Relaxed crystal structures

AgAs6 (R-3), relaxed in r2SCAN:
{"group": "R-3", "cell": {"a": 10.339, "c": 5.051}, "sites": [["As", "18f", 0.2527, 0.0409, 0.2626], ["Ag", "3a", 0, 0, 0]]}

Be6B (R-3), relaxed in r2SCAN:
{"group": "R-3", "cell": {"a": 5.963, "c": 5.226}, "sites": [["Be", "18f", 0.4316, 0.1563, 0.0053], ["B", "3a", 0, 0, 0]]}

CuBe6 (R-3), relaxed in r2SCAN:
{"group": "R-3", "cell": {"a": 6.044, "c": 5.598}, "sites": [["Be", "18f", 0.4301, 0.1406, -0.0033], ["Cu", "3a", 0, 0, 0]]}

CuBe6 (R-3), relaxed in r2SCAN:
{"group": "R-3", "cell": {"a": 9.533, "c": 2.254}, "sites": [["Be", "18f", 0.2437, 0.0509, 0.3705], ["Cu", "3a", 0, 0, 0]]}

CoBe6 (R-3), relaxed in r2SCAN:
{"group": "R-3", "cell": {"a": 9.529, "c": 2.229}, "sites": [["Be", "18f", 0.2388, 0.0473, 0.3557], ["Co", "3a", 0, 0, 0]]}

CoBe6 (R-3), relaxed in r2SCAN:
{"group": "R-3", "cell": {"a": 6.013, "c": 5.535}, "sites": [["Be", "18f", 0.427, 0.1404, 0.0028], ["Co", "3a", 0, 0, 0]]}

CoBe6 (R-3), relaxed in LDA:
{"group": "R-3", "cell": {"a": 5.91, "c": 5.447}, "sites": [["Be", "18f", 0.4266, 0.1415, 0.0042], ["Co", "3a", 0, 0, 0]]}

Hg6Cd (R-3), relaxed in r2SCAN:
{"group": "R-3", "cell": {"a": 9.99, "c": 6.325}, "sites": [["Hg", "18f", 0.2302, 0.0376, 0.3232], ["Cd", "3a", 0, 0, 0]]}

ZnGa6 (R-3), relaxed in r2SCAN:
{"group": "R-3", "cell": {"a": 12.411, "c": 2.769}, "sites": [["Ga", "18f", 0.233, 0.0402, 0.6081], ["Zn", "3a", 0, 0, 0]]}

NiBe6 (R-3), relaxed in r2SCAN:
{"group": "R-3", "cell": {"a": 6, "c": 5.548}, "sites": [["Be", "18f", 0.4277, 0.1418, 0.0017], ["Ni", "3a", 0, 0, 0]]}

LiBe6 (R-3), relaxed in r2SCAN:
{"group": "R-3", "cell": {"a": 6.048, "c": 5.644}, "sites": [["Be", "18f", 0.4308, 0.1354, -0.0096], ["Li", "3a", 0, 0, 0]]}

Hg6Cd (R-3), relaxed in LDA:
{"group": "R-3", "cell": {"a": 9.084, "c": 6.534}, "sites": [["Hg", "18f", 0.234, 0.0438, 0.3284], ["Cd", "3a", 0, 0, 0]]}

MgHg6 (R-3), relaxed in r2SCAN:
{"group": "R-3", "cell": {"a": 9.537, "c": 6.615}, "sites": [["Hg", "18f", 0.2249, 0.0325, 0.3155], ["Mg", "3a", 0, 0, 0]]}

BeHg6 (R-3), relaxed in r2SCAN:
{"group": "R-3", "cell": {"a": 10.588, "c": 5.104}, "sites": [["Hg", "18f", 0.1955, -0.0048, 0.2637], ["Be", "3a", 0, 0, 0]]}
